Relaxed structures from a DFT study of these cases:
- a layer of atomic N on the Al/Sc-terminated Al3Sc(111) surface; 4.6 N atoms/nm²
- subsurface interstitial N under the Al/Sc-terminated Al3Sc(111) surface
- inward diffusion of N at the Al/Sc-terminated Al3Sc(111) surface
- outward diffusion of N at the Al/Sc-terminated Al3Sc(111) surface
- the transition state for diffusion of N into the Al/Sc-terminated Al3Sc(111) surface

They can include metastable forms, forms that only their symmetry keeps from distorting, and reference structures, such as a clean host or a free molecule. Many lattices were held, and may come from another functional. Learned potentials proposed many of the starting structures, and made any amorphous part.

A slab (54 Al, 4 N and 18 Sc atoms), relaxed in rev-vdW-DF2 with the first 24 atoms held:
76
Lattice="10.0212 0 0 -5.0106 8.6786 0 0 0 25.3" pbc="T T F"
Sc 3.34 0 5.5
Al 8.351 0 5.5
Al 0.835 1.446 5.5
Al 5.846 1.446 5.5
Sc -1.67 2.893 5.5
Al 3.34 2.893 5.5
Al 0.835 4.339 5.5
Al 5.846 4.339 5.5
Al -1.67 5.786 5.5
Sc 3.34 5.786 5.5
Al -4.176 7.232 5.5
Al 0.835 7.232 5.5
Al 1.67 0 7.862
Sc 6.681 0 7.862
Al -0.835 1.446 7.862
Al 4.176 1.446 7.862
Sc 1.67 2.893 7.862
Al 6.681 2.893 7.862
Al -0.835 4.339 7.862
Al 4.175 4.339 7.862
Sc -3.34 5.786 7.862
Al 1.67 5.786 7.862
Al -0.835 7.232 7.862
Al 4.175 7.232 7.862
Sc -0.001 0.009 10.235
Al 5.02 0.007 10.236
Al 7.515 1.445 10.242
Al 2.507 1.458 10.236
Al 0.006 2.899 10.238
Sc 5.015 2.901 10.24
Al -2.504 4.345 10.237
Al 2.505 4.337 10.242
Sc 0.008 5.789 10.235
Al 5.015 5.789 10.237
Al -2.508 7.227 10.237
Al 2.507 7.24 10.238
Sc 3.345 0.007 12.567
Al 8.349 0.006 12.641
Al 0.838 1.47 12.608
Al 5.847 1.463 12.634
Sc -1.665 2.901 12.608
Al 3.354 2.902 12.634
Al 0.842 4.34 12.641
Al 5.854 4.353 12.632
Al -1.66 5.782 12.605
Sc 3.345 5.794 12.608
Al 0.854 7.246 12.607
Al 5.837 7.239 12.605
Al 1.661 0.02 14.896
Al 4.161 1.421 14.945
Al -0.813 7.234 14.895
Al 9.172 1.46 14.998
Al 6.716 2.905 15.022
Al -0.85 4.293 15.026
Al 4.169 4.376 15.021
Al 1.689 5.78 14.997
Al 4.144 7.195 15.026
Sc -3.318 5.825 15.101
Sc 6.65 0.004 15.18
Sc 1.69 2.868 15.18
Sc -0.071 5.866 17.242
Al -2.271 7.634 17.197
Sc -4.904 8.654 17.242
Sc 4.942 2.772 17.325
Al 7.627 1.588 17.421
Al 2.574 4.506 17.42
N 1.635 2.899 17.537
Al -0.222 2.955 17.503
N -3.198 6.034 17.455
Al 2.671 7.072 17.508
N 1.691 8.651 17.536
Al 7.457 4.258 17.556
Al 4.97 5.691 17.558
Al 2.434 1.376 18.265
Al -0.025 8.581 18.269
N 4.201 1.491 18.667

A slab (54 Al, 4 N and 18 Sc atoms), relaxed in rev-vdW-DF2 with the first 24 atoms held:
76
Lattice="10.0212 0 0 -5.0106 8.6786 0 0 0 25.3" pbc="T T F"
Sc 3.34 0 5.5
Al 8.351 0 5.5
Al 0.835 1.446 5.5
Al 5.846 1.446 5.5
Sc -1.67 2.893 5.5
Al 3.34 2.893 5.5
Al 0.835 4.339 5.5
Al 5.846 4.339 5.5
Al -1.67 5.786 5.5
Sc 3.34 5.786 5.5
Al -4.176 7.232 5.5
Al 0.835 7.232 5.5
Al 1.67 0 7.862
Sc 6.681 0 7.862
Al -0.835 1.446 7.862
Al 4.176 1.446 7.862
Sc 1.67 2.893 7.862
Al 6.681 2.893 7.862
Al -0.835 4.339 7.862
Al 4.175 4.339 7.862
Sc -3.34 5.786 7.862
Al 1.67 5.786 7.862
Al -0.835 7.232 7.862
Al 4.175 7.232 7.862
Sc 0.001 0.005 10.241
Al 5.029 0.003 10.238
Al 7.522 1.449 10.235
Al 2.502 1.457 10.236
Al 0.014 2.897 10.24
Sc 5.019 2.902 10.237
Al -2.504 4.349 10.238
Al 2.508 4.341 10.237
Sc 0.008 5.787 10.238
Al 5.023 5.791 10.239
Al -2.507 7.229 10.233
Al 2.511 7.239 10.234
Sc 3.352 0.008 12.566
Al 8.355 0.005 12.63
Al 0.838 1.453 12.632
Al 5.859 1.458 12.605
Sc -1.656 2.901 12.605
Al 3.338 2.908 12.602
Al 0.847 4.341 12.634
Al 5.862 4.353 12.639
Al -1.671 5.779 12.604
Sc 3.351 5.797 12.603
Al -4.177 7.242 12.629
Al 0.849 7.237 12.608
Al 1.707 0.008 14.94
Al 4.175 1.46 14.896
Al -0.83 7.225 14.894
Al -0.843 1.472 15.025
Al 6.753 2.907 15.02
Al -0.82 4.333 14.99
Al 4.194 4.36 14.989
Al 1.733 5.79 15.02
Al 4.159 7.217 15.031
Sc 6.648 0.015 15.121
Sc 1.702 2.877 15.166
Sc -3.309 5.813 15.168
Sc 4.991 2.776 17.227
Sc -0.043 5.88 17.239
Al -0.467 8.673 17.201
Sc -4.883 8.67 17.334
N 6.392 0.014 17.446
Al -0.169 2.915 17.377
Al 4.858 5.756 17.394
N 1.692 2.953 17.534
Al 7.569 4.106 17.504
Al 2.58 4.582 17.493
N -3.299 5.762 17.543
Al 7.624 1.428 17.647
Al 2.602 7.256 17.616
Al 2.6 1.486 18.252
Al -2.402 7.217 18.289
N 1.617 0.015 18.66

A slab (54 Al, 4 N and 18 Sc atoms), relaxed in rev-vdW-DF2 with the first 24 atoms held:
76
Lattice="10.0212 0 0 -5.0106 8.6786 0 0 0 25.3" pbc="T T F"
Sc 3.34 0 5.5
Al 8.351 0 5.5
Al 0.835 1.446 5.5
Al 5.846 1.446 5.5
Sc -1.67 2.893 5.5
Al 3.34 2.893 5.5
Al 0.835 4.339 5.5
Al 5.846 4.339 5.5
Al -1.67 5.786 5.5
Sc 3.34 5.786 5.5
Al -4.176 7.232 5.5
Al 0.835 7.232 5.5
Al 1.67 0 7.862
Sc 6.681 0 7.862
Al -0.835 1.446 7.862
Al 4.176 1.446 7.862
Sc 1.67 2.893 7.862
Al 6.681 2.893 7.862
Al -0.835 4.339 7.862
Al 4.175 4.339 7.862
Sc -3.34 5.786 7.862
Al 1.67 5.786 7.862
Al -0.835 7.232 7.862
Al 4.175 7.232 7.862
Sc 0 0.009 10.236
Al 5.021 0.004 10.246
Al 7.513 1.449 10.234
Al 2.506 1.456 10.241
Al 0.006 2.898 10.23
Sc 5.017 2.904 10.243
Al 2.511 4.344 10.229
Al -2.506 4.354 10.234
Sc 0.006 5.79 10.238
Al 5.021 5.795 10.239
Al -2.502 7.238 10.239
Al 2.504 7.242 10.235
Sc 3.349 0.021 12.607
Al 8.343 0.016 12.612
Al 0.832 1.445 12.619
Al 5.856 1.448 12.622
Sc -1.668 2.912 12.584
Al 3.355 2.899 12.614
Al 0.842 4.343 12.597
Al 5.854 4.367 12.621
Al -1.662 5.803 12.618
Sc 3.345 5.791 12.592
Al -4.171 7.247 12.613
Al 0.846 7.24 12.623
Al 1.669 0.02 14.984
Al 4.175 1.408 15.046
Al -0.854 1.523 14.977
Sc 1.691 2.888 15.005
Al 6.67 2.916 14.972
Al -0.849 4.33 14.97
Al 4.157 4.385 14.989
Al 1.72 5.783 14.993
Al -0.827 7.247 14.977
Al 4.194 7.246 14.972
Sc 6.706 0.007 15.13
Sc -3.328 5.824 15.106
Sc 4.95 2.958 17.276
Sc 0.004 5.764 17.318
Sc 9.953 0.085 17.36
Al 7.594 1.702 17.435
Al -0.041 2.961 17.429
Al -2.388 4.216 17.358
Al 4.776 5.772 17.355
Al 2.556 6.962 17.409
N 6.898 0 17.498
Al 2.598 1.524 17.643
N 6.619 5.744 17.592
Al 2.468 4.26 17.664
Al 5.043 0.125 17.843
Al -2.512 7.254 18.191
N 1.624 0.139 18.359
N -0.725 7.244 18.408

A slab (54 Al, 4 N and 18 Sc atoms), relaxed in rev-vdW-DF2 with the first 24 atoms held:
76
Lattice="10.0212 0 0 -5.0106 8.6786 0 0 0 25.3" pbc="T T F"
Sc 3.34 0 5.5
Al 8.351 0 5.5
Al 0.835 1.446 5.5
Al 5.846 1.446 5.5
Sc -1.67 2.893 5.5
Al 3.34 2.893 5.5
Al 0.835 4.339 5.5
Al 5.846 4.339 5.5
Al -1.67 5.786 5.5
Sc 3.34 5.786 5.5
Al -4.176 7.232 5.5
Al 0.835 7.232 5.5
Al 1.67 0 7.862
Sc 6.681 0 7.862
Al -0.835 1.446 7.862
Al 4.176 1.446 7.862
Sc 1.67 2.893 7.862
Al 6.681 2.893 7.862
Al -0.835 4.339 7.862
Al 4.175 4.339 7.862
Sc -3.34 5.786 7.862
Al 1.67 5.786 7.862
Al -0.835 7.232 7.862
Al 4.175 7.232 7.862
Sc 0 0.007 10.238
Al 2.509 1.45 10.247
Al 7.513 1.449 10.228
Al 0.01 2.896 10.231
Sc 5.017 2.9 10.244
Al 2.512 4.346 10.224
Al -2.506 4.352 10.231
Sc 0.004 5.793 10.236
Al 5.026 5.795 10.238
Al -2.497 7.246 10.243
Al 2.499 7.248 10.235
Al 5.015 0.002 10.257
Al 8.337 0.016 12.605
Al 0.83 1.443 12.621
Al 5.853 1.438 12.623
Sc -1.661 2.903 12.583
Al 3.356 2.898 12.601
Al 0.84 4.35 12.578
Al 5.856 4.353 12.6
Al -1.657 5.804 12.612
Sc 3.346 5.798 12.59
Al -4.165 7.243 12.61
Al 0.835 7.243 12.625
Sc 3.325 0.02 12.679
Sc 1.697 2.932 14.942
Al -0.819 4.334 14.948
Al 4.226 7.271 14.938
Al -0.821 1.52 14.989
Al 4.205 1.463 15.045
Al 6.691 2.905 14.957
Al 4.17 4.389 14.956
Sc -3.319 5.772 15.032
Al 1.727 5.793 14.985
Al -0.813 7.219 14.994
Sc 6.725 0.003 15.126
Al 1.717 0.023 15.301
Sc 9.739 0.08 17.333
Sc 5.02 3.06 17.289
Al -2.321 4.21 17.293
Sc 0.049 5.748 17.326
Al 4.761 5.821 17.265
N 1.751 0.014 17.381
Al -0.01 2.922 17.432
Al 2.529 6.919 17.418
Al 2.702 1.601 17.493
Al 7.532 1.74 17.459
N 6.567 5.627 17.584
N 1.984 8.665 17.569
Al 2.476 4.256 17.658
Al -2.434 7.143 17.826
Al 5.117 0.152 17.856
N -0.717 7.265 18.365

A slab (54 Al, 4 N and 18 Sc atoms), relaxed in rev-vdW-DF2 with the first 24 atoms held:
76
Lattice="10.0212 0 0 -5.0106 8.6786 0 0 0 25.3" pbc="T T F"
Sc 3.34 0 5.5
Al 8.351 0 5.5
Al 0.835 1.446 5.5
Al 5.846 1.446 5.5
Sc -1.67 2.893 5.5
Al 3.34 2.893 5.5
Al 0.835 4.339 5.5
Al 5.846 4.339 5.5
Al -1.67 5.786 5.5
Sc 3.34 5.786 5.5
Al -4.176 7.232 5.5
Al 0.835 7.232 5.5
Al 1.67 0 7.862
Sc 6.681 0 7.862
Al -0.835 1.446 7.862
Al 4.176 1.446 7.862
Sc 1.67 2.893 7.862
Al 6.681 2.893 7.862
Al -0.835 4.339 7.862
Al 4.175 4.339 7.862
Sc -3.34 5.786 7.862
Al 1.67 5.786 7.862
Al -0.835 7.232 7.862
Al 4.175 7.232 7.862
Sc 0.003 0.009 10.235
Al 5.017 0 10.24
Al 7.513 1.447 10.235
Al 2.506 1.454 10.237
Al 0.005 2.897 10.233
Sc 5.013 2.897 10.243
Al -2.507 4.347 10.233
Al 2.506 4.342 10.232
Sc 0.003 5.787 10.237
Al 5.021 5.794 10.242
Al -2.505 7.23 10.24
Al 2.506 7.242 10.237
Sc 3.342 0.012 12.591
Al 8.35 0.005 12.625
Al 0.832 1.443 12.617
Al 5.849 1.44 12.623
Sc -1.665 2.9 12.579
Al 3.353 2.9 12.621
Al 0.834 4.354 12.614
Al 5.846 4.357 12.626
Al -1.673 5.79 12.625
Sc 3.341 5.792 12.589
Al -4.176 7.241 12.626
Al 0.84 7.234 12.626
Al 6.676 2.897 14.946
Al -0.832 7.211 14.944
Al 4.148 1.411 15.003
Al -0.855 1.5 14.988
Sc 1.681 2.899 14.989
Al -0.852 4.303 14.989
Al 4.145 4.4 15.006
Al 1.732 5.81 15.027
Al 4.184 7.265 14.951
Al -3.281 8.67 15.018
Sc 6.666 0.014 15.148
Sc 6.669 5.788 15.149
Sc 4.972 2.902 17.238
Sc 0.022 0.049 17.31
Sc 0.016 5.747 17.32
N 6.629 0.136 17.448
Al 7.697 1.641 17.442
Al -2.325 4.15 17.419
Al 2.499 1.496 17.528
Al 2.496 4.305 17.548
N 6.637 5.66 17.46
Al 0.086 2.902 17.614
Al 4.81 0.104 17.74
Al 4.811 5.706 17.72
Al 2.462 7.163 17.735
Al -2.552 7.314 17.754
N -0.843 7.206 18.355
N 4.167 7.277 18.353

A slab (54 Al, 4 N and 18 Sc atoms), relaxed in rev-vdW-DF2 with the first 24 atoms held:
76
Lattice="10.0212 0 0 -5.0106 8.6786 0 0 0 25.3" pbc="T T F"
Sc 3.34 0 5.5
Al 8.351 0 5.5
Al 0.835 1.446 5.5
Al 5.846 1.446 5.5
Sc -1.67 2.893 5.5
Al 3.34 2.893 5.5
Al 0.835 4.339 5.5
Al 5.846 4.339 5.5
Al -1.67 5.786 5.5
Sc 3.34 5.786 5.5
Al -4.176 7.232 5.5
Al 0.835 7.232 5.5
Al 1.67 0 7.862
Sc 6.681 0 7.862
Al -0.835 1.446 7.862
Al 4.176 1.446 7.862
Sc 1.67 2.893 7.862
Al 6.681 2.893 7.862
Al -0.835 4.339 7.862
Al 4.175 4.339 7.862
Sc -3.34 5.786 7.862
Al 1.67 5.786 7.862
Al -0.835 7.232 7.862
Al 4.175 7.232 7.862
Sc 0 0.007 10.239
Al 5.016 0.006 10.244
Al 2.508 1.453 10.244
Al 7.514 1.456 10.231
Al 0.005 2.898 10.227
Sc 5.017 2.904 10.245
Al 2.515 4.342 10.231
Al -2.507 4.357 10.236
Sc 0.007 5.789 10.239
Al 5.027 5.793 10.236
Al -2.502 7.238 10.245
Al 2.508 7.239 10.227
Sc 3.36 0.034 12.643
Al 8.362 0.011 12.599
Al 0.828 1.456 12.607
Al 5.861 1.457 12.61
Sc -1.674 2.916 12.586
Al 3.343 2.911 12.61
Al 0.839 4.354 12.599
Al 5.86 4.363 12.638
Al -1.67 5.809 12.616
Sc 3.363 5.793 12.586
Al -4.155 7.244 12.616
Al 0.847 7.23 12.607
Al 1.65 0.028 14.956
Al 9.134 1.511 14.967
Sc 1.632 2.908 14.966
Al 6.696 2.878 15.022
Al 4.156 4.345 15.022
Al -0.835 4.359 14.977
Al 1.752 5.772 14.967
Al -0.8 7.228 14.956
Al 4.194 7.242 14.976
Sc 1.703 8.652 14.967
Al 4.159 1.417 15.132
Sc -3.313 5.832 15.125
N 4.062 1.248 17.077
Sc -0.003 0.09 17.325
Sc 0.081 5.827 17.324
Sc 5.041 2.945 17.388
Al -0.065 2.963 17.366
Al -2.363 4.199 17.375
Al 4.82 5.839 17.375
Al 2.6 7.21 17.367
Al 7.545 1.503 17.608
Al 2.341 1.579 17.642
Al 2.542 4.393 17.606
N 6.672 5.769 17.621
Al 0.198 8.601 17.642
Al -2.47 7.291 18.271
N 1.599 0.136 18.483
N -0.68 7.237 18.484

A slab (54 Al, 4 N and 18 Sc atoms), relaxed in rev-vdW-DF2 with the first 24 atoms held:
76
Lattice="10.0212 0 0 -5.0106 8.6786 0 0 0 25.3" pbc="T T F"
Sc 3.34 0 5.5
Al 8.351 0 5.5
Al 0.835 1.446 5.5
Al 5.846 1.446 5.5
Sc -1.67 2.893 5.5
Al 3.34 2.893 5.5
Al 0.835 4.339 5.5
Al 5.846 4.339 5.5
Al -1.67 5.786 5.5
Sc 3.34 5.786 5.5
Al -4.176 7.232 5.5
Al 0.835 7.232 5.5
Al 1.67 0 7.862
Sc 6.681 0 7.862
Al -0.835 1.446 7.862
Al 4.176 1.446 7.862
Sc 1.67 2.893 7.862
Al 6.681 2.893 7.862
Al -0.835 4.339 7.862
Al 4.175 4.339 7.862
Sc -3.34 5.786 7.862
Al 1.67 5.786 7.862
Al -0.835 7.232 7.862
Al 4.175 7.232 7.862
Sc 0.002 0.008 10.247
Al 5.019 0.007 10.24
Al 2.507 1.457 10.24
Al 7.516 1.456 10.231
Al 0.008 2.899 10.229
Sc 5.017 2.904 10.242
Al 2.513 4.344 10.231
Al -2.504 4.355 10.236
Sc 0.006 5.791 10.247
Al 5.024 5.795 10.236
Al -2.505 7.233 10.238
Al 2.507 7.243 10.229
Sc 3.35 0.017 12.598
Al 8.348 0.015 12.616
Al 0.838 1.452 12.622
Al 5.851 1.461 12.614
Sc -1.667 2.914 12.581
Al 3.351 2.905 12.614
Al 0.85 4.344 12.615
Al 5.857 4.359 12.626
Al -1.672 5.797 12.623
Sc 3.357 5.799 12.581
Al -4.164 7.237 12.623
Al 0.838 7.237 12.621
Al 1.704 -0.001 14.979
Sc 6.651 0.003 15.036
Al -0.863 1.518 14.957
Al 4.184 1.462 14.981
Sc 1.687 2.869 15.036
Al 6.705 2.885 14.991
Al -0.821 4.342 14.971
Al 4.156 4.357 14.99
Al 1.745 5.797 14.957
Al 4.169 7.246 14.971
Al -0.854 7.261 14.977
Sc -3.337 5.793 15.128
Sc 0.004 0.089 17.28
Sc 0.073 5.836 17.279
Al 7.609 1.506 17.446
Al 0.019 2.959 17.434
Sc 5.042 2.951 17.43
Al -2.321 4.144 17.36
Al 2.508 4.452 17.447
Al 4.746 5.85 17.358
Al 2.551 7.284 17.433
N 6.552 5.565 17.698
Al 2.435 1.413 17.885
Al 0.001 8.605 17.879
Al -2.594 7.083 18.344
N 4.192 1.481 18.355
N -0.808 7.083 18.506
N -3.488 8.629 18.511

A slab (54 Al, 4 N and 18 Sc atoms), relaxed in rev-vdW-DF2 with the first 24 atoms held:
76
Lattice="10.0212 0 0 -5.0106 8.6786 0 0 0 25.3" pbc="T T F"
Sc 3.34 0 5.5
Al 8.351 0 5.5
Al 0.835 1.446 5.5
Al 5.846 1.446 5.5
Sc -1.67 2.893 5.5
Al 3.34 2.893 5.5
Al 0.835 4.339 5.5
Al 5.846 4.339 5.5
Al -1.67 5.786 5.5
Sc 3.34 5.786 5.5
Al -4.176 7.232 5.5
Al 0.835 7.232 5.5
Al 1.67 0 7.862
Sc 6.681 0 7.862
Al -0.835 1.446 7.862
Al 4.176 1.446 7.862
Sc 1.67 2.893 7.862
Al 6.681 2.893 7.862
Al -0.835 4.339 7.862
Al 4.175 4.339 7.862
Sc -3.34 5.786 7.862
Al 1.67 5.786 7.862
Al -0.835 7.232 7.862
Al 4.175 7.232 7.862
Sc -0.004 0.015 10.239
Al 7.511 1.446 10.24
Al 0.006 2.898 10.238
Sc 5.015 2.889 10.249
Al -2.507 4.345 10.228
Al 2.518 4.339 10.234
Sc 0.014 5.787 10.231
Al 5.019 5.791 10.231
Al -2.499 7.248 10.23
Al 2.506 7.237 10.241
Al 2.505 1.456 10.252
Al 0.012 8.676 10.256
Al -1.66 5.788 12.538
Al 8.337 0.005 12.625
Al 5.843 1.422 12.634
Al 0.817 1.464 12.622
Al 3.351 2.887 12.633
Sc 8.326 2.907 12.606
Al 5.841 4.33 12.6
Al 0.856 4.352 12.608
Sc 3.372 5.779 12.611
Al 0.852 7.204 12.631
Al -4.185 7.257 12.571
Sc -1.67 8.676 12.653
Al 1.621 0.036 14.938
Al -0.735 4.303 14.908
Sc -3.334 5.823 14.916
Al 9.132 1.521 15.038
Sc 1.694 2.879 15.021
Al 6.686 2.883 15.03
Al 4.185 4.357 15.032
Al 1.806 5.774 15.02
Al -0.853 7.27 15.019
Al 4.188 7.251 15.016
Sc 1.646 8.654 15.044
Al 4.155 1.418 15.12
N -1.482 5.705 15.983
Al -2.349 4.473 17.304
Sc 0.078 0.149 17.361
Al -0.069 3.001 17.447
Sc 5.08 2.97 17.368
Sc 0.133 5.929 17.387
Al 4.849 5.86 17.45
Al 2.661 7.283 17.456
Al 7.553 1.56 17.582
Al 2.594 4.378 17.554
Al 2.641 1.6 17.728
Al 5.082 0.192 17.798
N 6.553 5.706 18.141
N 1.701 0.201 18.468
Al -2.507 7.263 18.511
N -0.699 7.348 18.49

A slab (54 Al, 4 N and 18 Sc atoms), relaxed in rev-vdW-DF2 with the first 24 atoms held:
76
Lattice="10.0212 0 0 -5.0106 8.6786 0 0 0 25.3" pbc="T T F"
Sc 3.34 0 5.5
Al 8.351 0 5.5
Al 0.835 1.446 5.5
Al 5.846 1.446 5.5
Sc -1.67 2.893 5.5
Al 3.34 2.893 5.5
Al 0.835 4.339 5.5
Al 5.846 4.339 5.5
Al -1.67 5.786 5.5
Sc 3.34 5.786 5.5
Al -4.176 7.232 5.5
Al 0.835 7.232 5.5
Al 1.67 0 7.862
Sc 6.681 0 7.862
Al -0.835 1.446 7.862
Al 4.176 1.446 7.862
Sc 1.67 2.893 7.862
Al 6.681 2.893 7.862
Al -0.835 4.339 7.862
Al 4.175 4.339 7.862
Sc -3.34 5.786 7.862
Al 1.67 5.786 7.862
Al -0.835 7.232 7.862
Al 4.175 7.232 7.862
Sc 0 0.007 10.247
Al 5.019 0.003 10.24
Al 2.507 1.459 10.241
Al 7.521 1.456 10.236
Al 0 2.902 10.236
Sc 5.024 2.9 10.24
Al 2.512 4.348 10.225
Al -2.505 4.355 10.249
Sc -0.001 5.799 10.231
Al 5.024 5.791 10.243
Al -2.507 7.237 10.243
Al 2.502 7.241 10.234
Sc 3.338 0.023 12.621
Al 0.825 1.439 12.606
Al 5.86 1.449 12.615
Sc -1.657 2.894 12.632
Al 3.361 2.908 12.567
Al 0.837 4.362 12.562
Al 5.86 4.362 12.634
Al -1.686 5.804 12.624
Sc 3.344 5.793 12.6
Al 0.828 7.229 12.613
Al 5.836 7.231 12.622
Al 3.35 8.667 12.611
Sc 1.702 2.927 14.906
Al 1.661 0.026 15.023
Al 4.186 1.41 14.97
Al 6.676 2.884 15.006
Al -0.865 4.365 14.986
Al 4.176 4.355 14.984
Al 1.727 5.79 14.98
Al 4.161 7.226 15.004
Al -0.838 7.252 14.996
Sc 1.663 8.658 14.992
Al 9.144 1.466 15.052
Sc -3.341 5.83 15.136
N 0.801 1.473 16.215
Sc 4.922 2.792 17.265
Al 7.543 4.111 17.312
Sc 0.047 5.764 17.333
Al -0.06 2.903 17.447
Al 4.766 5.677 17.381
Al 2.539 7.125 17.387
Sc 4.968 8.663 17.485
Al 5.02 0.046 17.625
Al 7.44 1.421 17.617
Al 2.484 4.273 17.583
N 6.626 5.723 17.62
Al 2.491 1.44 17.666
Al -2.501 7.204 18.292
N -0.708 7.227 18.416
N 1.631 0.072 18.541

A slab (54 Al, 4 N and 18 Sc atoms), relaxed in rev-vdW-DF2 with the first 24 atoms held:
76
Lattice="10.0212 0 0 -5.0106 8.6786 0 0 0 25.3" pbc="T T F"
Sc 3.34 0 5.5
Al 8.351 0 5.5
Al 0.835 1.446 5.5
Al 5.846 1.446 5.5
Sc -1.67 2.893 5.5
Al 3.34 2.893 5.5
Al 0.835 4.339 5.5
Al 5.846 4.339 5.5
Al -1.67 5.786 5.5
Sc 3.34 5.786 5.5
Al -4.176 7.232 5.5
Al 0.835 7.232 5.5
Al 1.67 0 7.862
Sc 6.681 0 7.862
Al -0.835 1.446 7.862
Al 4.176 1.446 7.862
Sc 1.67 2.893 7.862
Al 6.681 2.893 7.862
Al -0.835 4.339 7.862
Al 4.175 4.339 7.862
Sc -3.34 5.786 7.862
Al 1.67 5.786 7.862
Al -0.835 7.232 7.862
Al 4.175 7.232 7.862
Sc 0.002 0.001 10.249
Al 5.019 0.005 10.224
Al 7.513 1.447 10.239
Al 2.506 1.456 10.224
Al -0.001 2.897 10.232
Sc 5.013 2.897 10.245
Al -2.511 4.347 10.243
Al 2.507 4.337 10.239
Sc 0 5.789 10.249
Al 5.02 5.785 10.243
Al -2.506 7.231 10.236
Al 2.509 7.233 10.232
Sc 3.366 0.046 12.56
Al 0.836 1.456 12.594
Al 5.851 1.465 12.615
Al 3.353 2.907 12.615
Sc 8.354 2.886 12.613
Al 0.828 4.339 12.621
Al 5.861 4.367 12.621
Al -1.67 5.81 12.647
Sc 3.332 5.785 12.613
Al -4.155 7.245 12.647
Al 0.842 7.238 12.594
Al 3.342 8.673 12.621
Al 1.638 0.042 14.975
Al 4.159 1.418 15.018
Al 9.148 1.473 15.042
Sc 1.662 2.866 14.977
Al 6.686 2.86 15
Al -0.821 4.317 15.023
Al 4.145 4.326 15
Al 1.712 5.766 15.041
Al -0.784 7.225 14.978
Al 4.149 7.233 15.023
Sc 1.651 8.658 14.977
Sc -3.332 5.802 15.18
N -2.366 7.478 15.931
Sc 5.023 2.912 17.308
Al -2.366 4.123 17.396
Al 4.753 5.796 17.398
Sc 9.958 0.094 17.464
Al 7.462 1.457 17.547
Al -0.057 2.92 17.466
Al 2.543 4.295 17.547
Sc 0.117 5.775 17.466
Al 2.559 7.197 17.468
N 6.562 5.579 17.685
Al 5.043 0.141 17.76
Al 2.618 1.542 17.77
Al -2.493 7.254 17.83
N 1.648 0.117 18.371
N -0.721 7.271 18.367

A slab (54 Al, 4 N and 18 Sc atoms), relaxed in rev-vdW-DF2 with the first 24 atoms held:
76
Lattice="10.0212 0 0 -5.0106 8.6786 0 0 0 25.3" pbc="T T F"
Sc 3.34 0 5.5
Al 8.351 0 5.5
Al 0.835 1.446 5.5
Al 5.846 1.446 5.5
Sc -1.67 2.893 5.5
Al 3.34 2.893 5.5
Al 0.835 4.339 5.5
Al 5.846 4.339 5.5
Al -1.67 5.786 5.5
Sc 3.34 5.786 5.5
Al -4.176 7.232 5.5
Al 0.835 7.232 5.5
Al 1.67 0 7.862
Sc 6.681 0 7.862
Al -0.835 1.446 7.862
Al 4.176 1.446 7.862
Sc 1.67 2.893 7.862
Al 6.681 2.893 7.862
Al -0.835 4.339 7.862
Al 4.175 4.339 7.862
Sc -3.34 5.786 7.862
Al 1.67 5.786 7.862
Al -0.835 7.232 7.862
Al 4.175 7.232 7.862
Al 5.031 0.001 10.216
Al 2.499 1.456 10.241
Al 7.515 1.453 10.226
Al 0.005 2.894 10.238
Al 2.502 4.33 10.239
Al -2.515 4.359 10.222
Al 5.014 5.795 10.232
Al -2.508 7.235 10.228
Al 2.511 7.237 10.223
Sc 0.006 0.02 10.28
Sc 5.005 2.898 10.251
Sc 0.006 5.78 10.252
Sc -1.601 8.674 12.54
Al 8.334 0.026 12.62
Al 5.839 1.458 12.602
Al 3.302 2.87 12.647
Sc 8.302 2.941 12.564
Al 5.831 4.377 12.615
Al -1.665 5.793 12.616
Sc 3.337 5.781 12.576
Al -4.141 7.218 12.605
Al 0.865 7.229 12.59
Al 0.83 4.308 12.652
Al 0.801 1.383 12.848
Al -0.761 7.2 14.933
Al 4.151 7.187 14.931
Al -3.099 8.472 14.891
Sc 6.653 0.007 14.972
N 0.63 1.099 14.964
Al 4.178 1.42 15.02
Al 8.897 1.682 14.975
Al 6.591 2.949 14.963
Al -0.84 4.383 15.017
Al 4.15 4.382 14.991
Al 1.73 5.808 14.972
Sc 1.661 2.925 15.138
Sc 6.684 5.774 15.108
Sc 0.086 0.288 17.043
Sc 5.018 2.981 17.293
Sc 0.137 5.941 17.346
Al -2.34 4.233 17.372
Al 4.79 5.897 17.357
Al 2.648 7.383 17.385
Al 7.529 1.544 17.489
Al -0.038 3.119 17.618
Al 2.574 4.429 17.643
N 6.623 5.745 17.614
Al 5.08 0.223 17.702
Al 2.698 1.674 17.886
Al -2.506 7.314 18.064
N 1.657 0.22 18.23
N -0.729 7.385 18.357
